Relaxed structures from a DFT study of Mg on Hf's site in a stack of monoclinic HfO2(001) between Ti3AlC(001) electrodes

They can include metastable forms and reference structures, such as a clean host or a free molecule. Learned potentials proposed many of the starting structures, and made any amorphous part.

A periodic cell (Al24C16Hf59MgO120Ti56, net moment 0.2 μB), relaxed in r2SCAN:
276
Lattice="11.465 0 0 0.1213 11.555 0 -0.1703 -0.0264 27.0617" pbc="T T T"
Al 5.242 0.053 0.016
Ti 5.598 3.136 0.001
Ti 2.57 6.086 0.04
Al 8.351 8.853 0.016
Al 10.98 0.049 0.06
Al 8.262 3.109 0.224
Al 5.408 5.808 0.215
Al 2.511 8.83 0.171
Ti 1.049 1.601 1.833
Ti 6.84 10.237 1.831
Ti 3.878 1.591 1.861
Ti 1.08 4.444 1.876
Ti 9.695 7.329 1.929
C 2.432 0.137 1.971
C 8.175 0.124 2.02
Ti 6.721 1.541 2.014
C 11.078 3.014 2.039
Ti 3.893 4.422 2.034
Ti 1.044 7.297 2.041
Ti 6.874 7.385 1.989
C 5.4 8.782 1.992
C 11.14 8.787 2.009
Ti 9.686 10.21 1.982
Ti 4.008 10.256 2.008
Ti 9.64 1.557 2.056
C 5.345 3.016 2.095
Ti 9.707 4.501 2.124
C 2.508 5.898 2.107
C 8.249 5.903 2.079
Ti 3.974 7.324 2.13
Ti 1.1 10.251 2.072
Ti 6.794 4.472 2.233
Ti 8.073 0.043 4.095
Al 5.295 0.123 4.115
Al 11.046 0.147 4.079
Ti 2.501 0.238 4.08
Al 2.475 3.01 4.128
Ti 11.196 3.069 4.128
Ti 11.059 8.708 4.109
Al 2.542 8.786 4.109
Al 8.258 8.784 4.11
Ti 5.49 8.874 4.103
Ti 5.241 2.92 4.182
Al 8.211 2.997 4.15
Ti 2.428 5.797 4.18
Al 5.369 5.912 4.179
Al 11.114 5.904 4.169
Ti 8.306 5.997 4.207
Ti 1.109 10.244 6.04
Ti 9.623 1.555 6.099
Ti 9.662 10.185 6.13
C 2.435 0.128 6.185
C 8.169 0.118 6.175
C 11.066 3.016 6.208
Ti 6.799 4.444 6.188
Ti 9.695 4.501 6.247
Ti 3.948 7.362 6.17
C 5.399 8.796 6.185
C 11.124 8.795 6.217
Ti 4.033 10.299 6.232
Ti 6.683 1.483 6.284
Ti 1.07 1.622 6.277
C 5.351 3.003 6.285
Ti 3.882 4.429 6.286
C 2.503 5.912 6.279
Ti 1.045 7.324 6.297
Ti 6.861 7.386 6.298
Ti 3.88 1.569 6.425
C 8.226 5.909 6.368
Ti 9.673 7.358 6.404
Ti 6.847 10.225 6.368
Ti 1.06 4.459 6.46
Al 10.986 0.049 7.98
Al 8.216 2.925 8.037
Al 5.37 5.879 8.133
Al 2.524 8.921 8.057
Al 11.075 5.911 8.247
Ti 2.265 0.065 8.32
Ti 8.285 0.179 8.278
Ti 11.01 2.742 8.308
Al 2.517 3.084 8.313
Ti 5.351 8.63 8.274
Al 5.279 0.079 8.37
Ti 5.298 3.211 8.367
Ti 2.613 6.213 8.405
Al 8.367 8.949 8.38
Ti 11.237 8.976 8.354
Ti 8.224 5.501 8.523
O 3.46 3.277 9.928
O 10.4 5.865 9.975
O 2.326 0.736 10.073
O 8.051 0.998 10.116
O 0.096 2.52 10.145
O 5.777 8.293 10.13
O 11.292 8.688 10.304
O 5.246 11.49 10.307
O 2.536 6.705 10.432
O 7.603 4.848 10.533
Hf 6.426 6.455 10.904
Hf 1.83 8.546 10.947
Hf 3.944 1.544 10.99
Hf 10.931 4.164 10.997
Hf 7.738 2.856 11.129
Hf 8.883 11.018 11.097
Mg 0.695 0.877 11.159
Hf 3.21 4.959 11.266
O 5.783 2.531 11.436
Hf 10.176 7.386 11.37
Hf 5.486 9.792 11.405
O 8.157 7.276 11.608
O 10.457 0.107 11.715
O 1.225 4.675 11.726
O 3.554 9.378 11.664
O 5.107 5.386 12.099
O 9.615 3.124 12.164
O 7.434 10.048 12.231
O 0.587 7.547 12.386
O 2.978 0.741 12.548
O 3.519 3.21 12.547
O 8.148 0.928 12.637
O 10.397 5.594 12.614
O 5.883 7.836 12.64
O 1.335 10.011 12.561
O 0.537 1.719 13.011
O 9.756 8.694 12.962
O 7.374 3.824 13.061
O 2.886 6.058 13.136
O 5.195 10.698 13.247
Hf 5.401 3.515 13.444
Hf 10.078 1.209 13.482
Hf 7.753 8.185 13.501
Hf 3.114 10.447 13.54
Hf 0.879 5.806 13.578
Hf 9.088 4.519 13.894
Hf 4.569 6.842 13.929
Hf 0.061 9.153 13.921
Hf 6.957 11.496 13.948
Hf 2.246 2.178 13.957
O 5.814 1.695 14.228
O 8.226 6.367 14.27
O 3.605 8.592 14.311
O 10.627 10.986 14.347
O 1.341 4.004 14.356
O 10.028 2.862 14.845
O 5.478 5.135 14.83
O 7.835 9.78 14.885
O 3.124 0.478 15.03
O 0.939 7.443 14.952
O 8.506 0.778 15.197
O 3.937 3.09 15.17
O 10.834 5.402 15.191
O 6.286 7.727 15.205
O 1.69 10.009 15.212
O 8.088 4.242 15.722
O 10.394 8.809 15.719
O 1.157 1.875 15.774
O 3.598 6.547 15.823
O 5.972 11.214 15.835
Hf 4.803 1.397 16.136
Hf 0.261 3.71 16.131
Hf 7.165 6.042 16.128
Hf 9.515 10.647 16.13
Hf 2.612 8.323 16.164
Hf 8.564 2.417 16.519
Hf 3.998 4.699 16.548
Hf 1.668 0.081 16.602
Hf 10.907 7.032 16.564
Hf 6.345 9.356 16.564
O 6.548 2.167 16.884
O 1.992 4.444 16.924
O 4.337 9.104 16.916
O 8.893 6.698 16.968
O 11.242 11.301 16.971
O 10.44 2.685 17.481
O 5.893 5.014 17.509
O 8.243 9.626 17.534
O 3.572 0.377 17.583
O 1.336 7.303 17.551
O 8.842 0.544 17.785
O 4.274 2.833 17.778
O 11.194 5.159 17.813
O 6.631 7.473 17.812
O 2.08 9.764 17.856
O 1.289 1.096 18.425
O 8.185 3.479 18.354
O 10.533 8.087 18.384
O 5.976 10.312 18.443
O 3.642 5.668 18.451
Hf 10.736 0.816 18.748
Hf 6.183 3.141 18.723
Hf 1.629 5.432 18.771
Hf 8.523 7.768 18.782
Hf 3.974 10.062 18.798
Hf 3.033 1.801 19.193
Hf 9.902 4.164 19.16
Hf 5.369 6.454 19.19
Hf 0.795 8.739 19.21
Hf 7.713 11.07 19.177
O 6.648 1.325 19.529
O 2.025 3.567 19.519
O 4.363 8.214 19.548
O 11.377 10.572 19.629
O 9.073 6.015 19.683
O 10.786 2.487 20.053
O 3.916 0.121 20.173
O 6.297 4.763 20.166
O 1.69 7.066 20.151
O 8.602 9.393 20.169
O 9.274 0.395 20.376
O 4.712 2.728 20.352
O 7.039 7.343 20.42
O 0.157 5.015 20.458
O 2.482 9.629 20.552
O 8.807 3.837 20.958
O 11.164 8.402 21.027
O 6.672 10.799 21.022
O 1.982 1.471 21.093
O 4.388 6.164 21.07
Hf 5.553 1 21.338
Hf 1.022 3.294 21.344
Hf 7.936 5.644 21.439
Hf 3.421 7.93 21.438
Hf 10.308 10.272 21.405
Hf 9.254 2.035 21.72
Hf 4.872 4.313 21.794
Hf 0.249 6.627 21.826
Hf 7.121 8.986 21.829
Hf 2.488 11.212 21.925
O 2.821 3.94 22.122
O 7.296 1.636 22.229
O 5.106 8.735 22.213
O 0.527 10.889 22.388
O 11.14 2.286 22.53
O 9.741 5.946 22.525
O 2.118 6.857 22.682
O 4.257 0.029 22.793
O 6.694 4.629 22.843
O 9.079 9.213 22.778
O 9.571 0.219 22.949
O 5.046 2.446 22.896
O 7.435 7.188 22.97
O 0.563 4.72 23.131
O 2.857 9.338 23.3
O 8.868 3.135 23.585
O 11.331 7.749 23.624
O 4.443 5.305 23.671
O 6.795 10.067 23.684
O 1.948 0.702 23.885
Hf 2.5 4.876 23.928
Hf -0.056 0.831 23.968
Hf 6.977 2.545 24.083
Hf 9.314 7.374 24.057
Hf 4.812 9.794 24.11
Hf 3.778 1.587 24.322
Hf 10.338 4.265 24.269
Hf 6.132 6.188 24.428
Hf 8.655 10.669 24.382
Hf 1.621 8.144 24.494
O 5.321 7.984 24.878
O 7.619 0.812 24.962
O 2.65 3.204 25.026
O 8.142 6.014 25.045
O 11.15 2.577 25.068
O 2.239 6.393 25.18
O 5.353 2.384 25.31
O 10.582 11.227 25.32
O 9.06 8.858 25.431
O 4.299 11.459 25.416
Al 2.386 3.043 26.949
Al 10.859 5.821 26.939
Ti 5.143 8.501 26.911
Ti 2.498 11.456 26.936
Ti 7.887 0.385 26.986
Ti 10.851 3.021 26.96
Ti 7.95 5.702 26.991
Ti 10.993 8.741 26.968

A periodic cell (Al24C16Hf59MgO120Ti56), relaxed in r2SCAN:
276
Lattice="11.465 0 0 0.1213 11.555 0 -0.1703 -0.0264 27.0617" pbc="T T T"
Al 5.242 0.054 0.012
Ti 2.569 6.088 0.036
Al 8.351 8.854 0.013
Al 10.979 0.05 0.057
Al 8.262 3.111 0.22
Al 5.406 5.81 0.212
Al 2.51 8.831 0.168
Ti 1.049 1.603 1.829
Ti 6.839 10.24 1.827
Ti 3.878 1.593 1.857
Ti 1.08 4.447 1.871
Ti 9.695 7.33 1.925
C 2.432 0.139 1.967
C 8.175 0.126 2.016
Ti 6.721 1.544 2.01
C 11.078 3.016 2.034
Ti 3.892 4.424 2.031
Ti 1.043 7.299 2.038
Ti 6.874 7.388 1.985
C 5.399 8.784 1.989
C 11.139 8.789 2.005
Ti 9.685 10.211 1.979
Ti 4.007 10.258 2.005
Ti 9.64 1.559 2.052
C 5.344 3.018 2.09
Ti 9.706 4.503 2.12
C 2.508 5.9 2.103
C 8.249 5.905 2.077
Ti 3.973 7.326 2.128
Ti 1.099 10.253 2.069
Ti 6.793 4.475 2.23
Ti 8.073 0.045 4.09
Al 5.294 0.126 4.111
Al 11.046 0.149 4.075
Ti 2.501 0.24 4.076
Al 2.475 3.012 4.124
Al 8.211 3 4.145
Ti 11.196 3.07 4.123
Ti 11.057 8.711 4.106
Al 2.542 8.788 4.106
Al 8.258 8.787 4.106
Ti 5.491 8.878 4.099
Ti 5.24 2.923 4.178
Ti 2.428 5.798 4.176
Al 5.369 5.915 4.176
Al 11.113 5.906 4.164
Ti 8.306 6.001 4.204
Ti 1.108 10.247 6.036
Ti 9.623 1.557 6.093
Ti 9.66 10.187 6.128
C 2.435 0.131 6.18
C 8.169 0.122 6.169
C 11.066 3.019 6.203
Ti 6.799 4.447 6.183
Ti 9.695 4.504 6.242
Ti 3.948 7.365 6.167
C 5.399 8.799 6.18
C 11.123 8.799 6.214
Ti 4.033 10.302 6.23
Ti 6.683 1.488 6.278
Ti 1.069 1.624 6.272
C 5.351 3.006 6.279
Ti 3.882 4.433 6.283
C 2.502 5.915 6.271
Ti 1.044 7.327 6.29
Ti 6.864 7.392 6.296
Ti 3.88 1.571 6.423
C 8.227 5.912 6.364
Ti 9.674 7.359 6.403
Ti 6.845 10.231 6.365
Ti 1.061 4.461 6.452
Al 10.984 0.052 7.978
Al 8.217 2.929 8.032
Al 5.372 5.882 8.127
Al 2.523 8.919 8.051
Al 11.079 5.91 8.243
Ti 2.263 0.064 8.313
Ti 8.283 0.185 8.272
Ti 11.009 2.745 8.302
Al 2.514 3.083 8.304
Ti 5.353 8.634 8.27
Al 5.278 0.083 8.37
Ti 5.307 3.216 8.358
Ti 2.618 6.218 8.384
Al 8.367 8.954 8.378
Ti 11.235 8.98 8.352
Ti 8.226 5.505 8.52
O 3.422 3.295 9.935
O 10.402 5.861 9.971
O 2.319 0.73 10.07
O 8.043 0.997 10.114
O 0.09 2.52 10.14
O 5.772 8.29 10.127
O 11.296 8.68 10.3
O 5.237 11.492 10.308
O 2.533 6.683 10.41
O 7.601 4.846 10.531
Hf 6.424 6.453 10.9
Hf 1.831 8.531 10.942
Hf 3.933 1.549 10.979
Hf 10.925 4.16 10.996
Hf 7.732 2.854 11.124
Hf 8.878 11.017 11.088
Mg 0.689 0.871 11.153
Hf 3.208 4.957 11.286
O 5.773 2.537 11.426
Hf 10.174 7.382 11.366
Hf 5.483 9.791 11.399
O 8.155 7.274 11.603
O 10.451 0.101 11.713
O 1.218 4.675 11.728
O 3.552 9.367 11.66
O 5.106 5.386 12.106
O 9.611 3.12 12.163
O 7.432 10.043 12.225
O 0.587 7.537 12.381
O 2.98 0.739 12.543
O 8.143 0.924 12.634
O 3.515 3.21 12.552
O 10.391 5.591 12.612
O 5.882 7.834 12.637
O 1.334 10.002 12.555
O 0.534 1.711 13.007
O 9.755 8.687 12.959
O 7.37 3.817 13.06
O 2.882 6.057 13.137
O 5.192 10.69 13.244
Hf 5.4 3.51 13.447
Hf 10.073 1.205 13.478
Hf 7.752 8.18 13.497
Hf 3.112 10.442 13.534
Hf 0.87 5.801 13.579
Hf 9.084 4.513 13.892
Hf 4.571 6.84 13.93
Hf 0.059 9.149 13.918
Hf 6.954 11.49 13.944
Hf 2.241 2.172 13.955
O 5.81 1.688 14.224
O 8.221 6.362 14.266
O 3.603 8.588 14.308
O 10.624 10.982 14.344
O 1.339 3.999 14.354
O 10.025 2.857 14.843
O 5.475 5.129 14.831
O 0.936 7.439 14.949
O 7.832 9.774 14.881
O 3.121 0.473 15.026
O 8.503 0.773 15.194
O 3.935 3.085 15.169
O 10.831 5.398 15.189
O 6.282 7.722 15.203
O 1.687 10.004 15.207
O 8.086 4.237 15.72
O 10.392 8.806 15.716
O 1.155 1.871 15.771
O 3.596 6.544 15.822
O 5.969 11.209 15.832
Hf 4.801 1.393 16.134
Hf 0.259 3.705 16.13
Hf 7.163 6.038 16.127
Hf 9.513 10.643 16.127
Hf 2.61 8.319 16.161
Hf 8.562 2.412 16.517
Hf 3.995 4.695 16.546
Hf 1.666 0.076 16.599
Hf 10.905 7.029 16.562
Hf 6.343 9.352 16.561
O 6.546 2.163 16.881
O 1.99 4.441 16.921
O 4.334 9.1 16.913
O 8.891 6.695 16.965
O 11.239 11.297 16.968
O 10.438 2.681 17.478
O 5.891 5.01 17.507
O 1.334 7.299 17.548
O 8.241 9.622 17.53
O 3.57 0.373 17.579
O 8.84 0.541 17.782
O 4.272 2.829 17.775
O 11.191 5.156 17.81
O 6.629 7.469 17.809
O 2.078 9.761 17.852
O 1.287 1.092 18.422
O 8.184 3.474 18.352
O 3.64 5.664 18.449
O 10.531 8.084 18.381
O 5.974 10.309 18.439
Hf 10.734 0.813 18.745
Hf 6.181 3.137 18.721
Hf 1.626 5.429 18.769
Hf 8.52 7.765 18.78
Hf 3.972 10.058 18.795
Hf 3.031 1.798 19.19
Hf 9.9 4.161 19.157
Hf 5.367 6.45 19.188
Hf 0.793 8.736 19.207
Hf 7.711 11.067 19.175
O 6.646 1.322 19.525
O 2.023 3.563 19.516
O 4.362 8.211 19.545
O 11.375 10.569 19.626
O 9.071 6.012 19.68
O 10.784 2.484 20.05
O 1.689 7.063 20.147
O 3.915 0.118 20.169
O 6.295 4.76 20.164
O 8.601 9.39 20.166
O 4.71 2.725 20.349
O 9.273 0.391 20.372
O 7.038 7.34 20.417
O 0.155 5.012 20.454
O 2.48 9.626 20.548
O 8.805 3.835 20.955
O 11.163 8.399 21.024
O 6.671 10.795 21.018
O 1.98 1.467 21.09
O 4.386 6.161 21.068
Hf 5.552 0.997 21.334
Hf 1.021 3.291 21.341
Hf 7.935 5.641 21.437
Hf 3.42 7.928 21.436
Hf 10.307 10.27 21.403
Hf 9.253 2.032 21.717
Hf 4.871 4.31 21.791
Hf 0.247 6.624 21.824
Hf 7.12 8.983 21.827
Hf 2.486 11.209 21.923
O 2.82 3.937 22.119
O 7.295 1.633 22.226
O 5.105 8.732 22.209
O 0.526 10.886 22.385
O 11.14 2.282 22.526
O 9.739 5.944 22.521
O 2.117 6.854 22.678
O 4.255 0.027 22.789
O 6.693 4.626 22.841
O 9.077 9.211 22.775
O 9.571 0.216 22.946
O 5.045 2.443 22.892
O 7.433 7.185 22.967
O 0.562 4.717 23.127
O 2.855 9.336 23.296
O 8.868 3.132 23.581
O 11.329 7.745 23.621
O 4.442 5.303 23.668
O 6.793 10.065 23.681
O 1.948 0.699 23.883
Hf 2.499 4.875 23.925
Hf -0.057 0.828 23.966
Hf 6.977 2.542 24.079
Hf 9.313 7.37 24.057
Hf 4.81 9.793 24.107
Hf 3.778 1.586 24.318
Hf 10.339 4.263 24.264
Hf 6.129 6.187 24.425
Hf 8.653 10.666 24.379
Hf 1.619 8.143 24.491
O 5.319 7.983 24.874
O 7.617 0.81 24.958
O 2.649 3.202 25.023
O 8.136 6.016 25.045
O 11.149 2.574 25.064
O 2.237 6.392 25.176
O 5.351 2.386 25.306
O 10.581 11.225 25.318
O 9.06 8.857 25.428
O 4.3 11.459 25.413
Al 2.386 3.044 26.945
Al 10.857 5.822 26.932
Ti 5.141 8.505 26.907
Ti 2.498 11.456 26.932
Ti 7.887 0.386 26.982
Ti 10.851 3.023 26.956
Ti 7.948 5.704 26.989
Ti 10.993 8.743 26.963
Ti 5.427 3.111 27.059

A periodic cell (Al24C16Hf59MgO120Ti56), relaxed in r2SCAN:
276
Lattice="11.465 0 0 0.1213 11.555 0 -0.1703 -0.0264 27.0617" pbc="T T T"
Al 5.196 0.06 0.024
Ti 5.553 3.142 0.005
Ti 2.518 6.096 0.037
Al 8.307 8.863 0.01
Al 10.932 0.053 0.062
Al 8.215 3.115 0.221
Al 5.356 5.817 0.212
Al 2.461 8.838 0.173
Ti 0.997 1.606 1.83
Ti 6.79 10.241 1.832
Ti 3.822 1.601 1.864
Ti 1.03 4.449 1.865
Ti 9.64 7.338 1.924
C 2.379 0.144 1.984
C 8.122 0.13 2.021
Ti 6.663 1.546 2.014
C 11.024 3.021 2.021
Ti 3.84 4.431 2.029
Ti 0.988 7.303 2.042
Ti 6.819 7.394 1.989
C 5.345 8.79 1.995
C 11.087 8.794 2.007
Ti 9.634 10.218 1.983
Ti 3.957 10.267 2.014
Ti 9.583 1.567 2.054
C 5.29 3.023 2.102
Ti 9.654 4.511 2.111
C 2.454 5.906 2.101
C 8.194 5.911 2.077
Ti 3.917 7.335 2.134
Ti 1.048 10.257 2.072
Ti 6.736 4.481 2.233
Al 5.231 0.136 4.119
Ti 8.006 0.05 4.095
Al 10.986 0.15 4.076
Ti 2.442 0.253 4.093
Al 2.411 3.02 4.128
Al 8.14 3.009 4.142
Ti 11.127 3.072 4.102
Ti 10.997 8.72 4.111
Al 2.483 8.801 4.113
Al 8.201 8.796 4.11
Ti 5.436 8.892 4.106
Ti 5.165 2.929 4.192
Ti 2.378 5.804 4.172
Al 5.304 5.917 4.178
Al 11.054 5.911 4.159
Ti 8.244 6.009 4.197
Ti 9.54 1.57 6.074
Ti 9.604 10.205 6.135
Ti 1.045 10.254 6.052
C 2.362 0.142 6.206
C 8.097 0.131 6.176
C 10.993 3.029 6.162
Ti 6.713 4.451 6.178
Ti 9.622 4.512 6.237
Ti 3.89 7.378 6.159
C 5.335 8.814 6.188
C 11.058 8.808 6.227
Ti 3.982 10.331 6.245
Ti 6.592 1.485 6.286
Ti 0.972 1.615 6.262
C 5.266 3.007 6.308
Ti 3.799 4.436 6.317
C 2.438 5.928 6.271
C 8.155 5.916 6.337
Ti 0.982 7.338 6.272
Ti 6.798 7.402 6.29
Ti 1.002 4.465 6.403
Ti 9.606 7.367 6.405
Ti 6.794 10.229 6.382
Ti 3.761 1.618 6.49
Al 10.916 0.081 8.01
Al 8.138 2.933 8.01
Al 2.47 8.924 8.048
Al 5.316 5.899 8.128
Ti 10.895 2.797 8.241
Al 11.045 5.915 8.22
Ti 2.206 0.061 8.344
Ti 8.232 0.198 8.282
Ti 5.295 8.644 8.275
Al 5.222 0.098 8.38
Ti 5.129 3.252 8.408
Ti 2.559 6.229 8.37
Al 8.321 8.951 8.39
Ti 11.174 8.99 8.366
Al 2.188 3.075 8.522
Ti 8.115 5.529 8.47
O 0.634 2.989 9.775
O 3.471 3.302 9.936
O 10.656 5.804 10.03
O 2.279 0.763 10.093
O 8.008 0.951 10.143
O 5.764 8.273 10.128
O 11.326 8.686 10.324
O 5.223 11.469 10.323
O 2.549 6.652 10.407
O 7.626 4.84 10.472
Hf 6.469 6.455 10.891
Hf 1.884 8.499 10.908
Hf 3.958 1.546 10.968
Hf 11.062 4.094 11.029
Hf 7.784 2.847 11.082
Hf 8.95 11.001 11.069
Hf 3.275 4.958 11.294
O 5.816 2.523 11.435
Hf 10.239 7.341 11.359
Hf 5.527 9.777 11.401
Mg 1.009 0.359 11.563
O 8.217 7.238 11.603
O 10.522 0.136 11.68
O 3.584 9.341 11.686
O 1.319 4.657 11.815
O 9.681 3.067 12.12
O 5.168 5.379 12.109
O 7.483 10.031 12.212
O 0.654 7.552 12.402
O 2.96 0.696 12.524
O 1.365 10.078 12.536
O 8.205 0.898 12.639
O 3.578 3.176 12.556
O 10.47 5.561 12.625
O 5.941 7.83 12.639
O 0.59 1.718 13.012
O 7.443 3.815 13.028
O 9.814 8.661 12.957
O 2.954 6.064 13.148
O 5.239 10.693 13.245
Hf 5.471 3.492 13.433
Hf 10.113 1.212 13.46
Hf 7.813 8.171 13.49
Hf 0.94 5.8 13.598
Hf 3.194 10.416 13.569
Hf 9.139 4.512 13.888
Hf 4.64 6.827 13.938
Hf 0.103 9.14 13.921
Hf 7.017 11.482 13.938
Hf 2.299 2.179 13.971
O 5.875 1.682 14.229
O 8.279 6.355 14.27
O 3.662 8.574 14.323
O 10.672 10.977 14.327
O 1.406 3.998 14.385
O 10.076 2.857 14.832
O 5.535 5.117 14.829
O 7.886 9.768 14.874
O 3.18 0.469 15.02
O 0.99 7.443 14.965
O 8.553 0.77 15.195
O 3.99 3.075 15.174
O 10.888 5.395 15.201
O 6.338 7.714 15.206
O 1.745 9.996 15.201
O 8.134 4.229 15.712
O 10.441 8.802 15.705
O 1.209 1.866 15.779
O 3.65 6.534 15.83
O 6.02 11.2 15.829
Hf 4.855 1.385 16.139
Hf 0.306 3.702 16.142
Hf 7.211 6.029 16.13
Hf 9.559 10.641 16.123
Hf 2.656 8.305 16.174
Hf 8.607 2.409 16.517
Hf 1.711 0.07 16.601
Hf 4.041 4.684 16.552
Hf 10.949 7.025 16.569
Hf 6.39 9.346 16.563
O 6.594 2.157 16.887
O 2.036 4.433 16.935
O 4.38 9.097 16.915
O 8.937 6.689 16.968
O 11.285 11.291 16.965
O 10.479 2.675 17.477
O 5.934 5.006 17.509
O 8.285 9.62 17.526
O 3.612 0.369 17.576
O 1.377 7.292 17.557
O 8.884 0.535 17.783
O 4.318 2.822 17.78
O 11.233 5.151 17.817
O 6.672 7.464 17.812
O 2.119 9.754 17.852
O 8.224 3.475 18.349
O 1.326 1.083 18.422
O 10.57 8.085 18.38
O 6.015 10.304 18.44
O 3.681 5.655 18.456
Hf 10.772 0.808 18.749
Hf 6.222 3.135 18.728
Hf 1.667 5.424 18.779
Hf 8.559 7.761 18.785
Hf 4.012 10.055 18.797
Hf 3.068 1.794 19.193
Hf 9.935 4.161 19.164
Hf 5.404 6.449 19.192
Hf 0.829 8.736 19.214
Hf 7.748 11.066 19.177
O 6.684 1.321 19.53
O 2.056 3.557 19.522
O 4.392 8.207 19.545
O 11.406 10.566 19.629
O 9.106 6.012 19.688
O 10.815 2.48 20.05
O 3.948 0.115 20.166
O 6.325 4.757 20.166
O 1.719 7.06 20.153
O 8.631 9.387 20.166
O 9.304 0.389 20.376
O 4.742 2.72 20.352
O 7.069 7.337 20.419
O 0.186 5.009 20.459
O 2.508 9.623 20.547
O 8.833 3.833 20.956
O 11.189 8.396 21.025
O 6.703 10.795 21.02
O 2.006 1.461 21.089
O 4.416 6.16 21.071
Hf 5.58 0.994 21.34
Hf 1.047 3.285 21.345
Hf 7.957 5.639 21.444
Hf 3.445 7.925 21.439
Hf 10.328 10.265 21.409
Hf 9.27 2.03 21.723
Hf 4.893 4.306 21.794
Hf 0.269 6.622 21.831
Hf 7.144 8.981 21.831
Hf 2.505 11.204 21.925
O 2.843 3.931 22.123
O 7.315 1.636 22.232
O 5.128 8.734 22.207
O 0.545 10.881 22.387
O 11.159 2.285 22.532
O 9.758 5.938 22.531
O 2.138 6.857 22.681
O 4.273 0.028 22.786
O 6.709 4.629 22.843
O 9.099 9.211 22.782
O 5.065 2.44 22.895
O 9.587 0.217 22.951
O 7.451 7.184 22.968
O 0.587 4.716 23.122
O 2.874 9.339 23.293
O 8.88 3.135 23.583
O 11.344 7.743 23.626
O 4.454 5.298 23.669
O 6.811 10.06 23.683
O 1.96 0.696 23.879
Hf 2.516 4.871 23.932
Hf -0.044 0.823 23.971
Hf 6.987 2.547 24.092
Hf 9.325 7.362 24.074
Hf 4.826 9.802 24.106
Hf 3.787 1.587 24.318
Hf 10.364 4.254 24.25
Hf 6.127 6.202 24.425
Hf 8.668 10.667 24.388
Hf 1.631 8.149 24.492
O 5.304 7.988 24.876
O 7.615 0.808 24.958
O 2.642 3.194 25.022
O 11.152 2.562 25.069
O 8.111 6.048 25.068
O 2.22 6.388 25.173
O 5.348 2.401 25.307
O 10.598 11.208 25.316
O 9.061 8.856 25.439
O 4.309 11.462 25.406
Al 2.347 3.044 26.943
Al 10.809 5.824 26.923
Ti 5.093 8.513 26.911
Ti 7.839 0.388 26.987
Ti 10.81 3.021 26.951
Ti 7.893 5.71 26.997
Ti 10.947 8.747 26.963
Ti 2.446 11.465 26.951
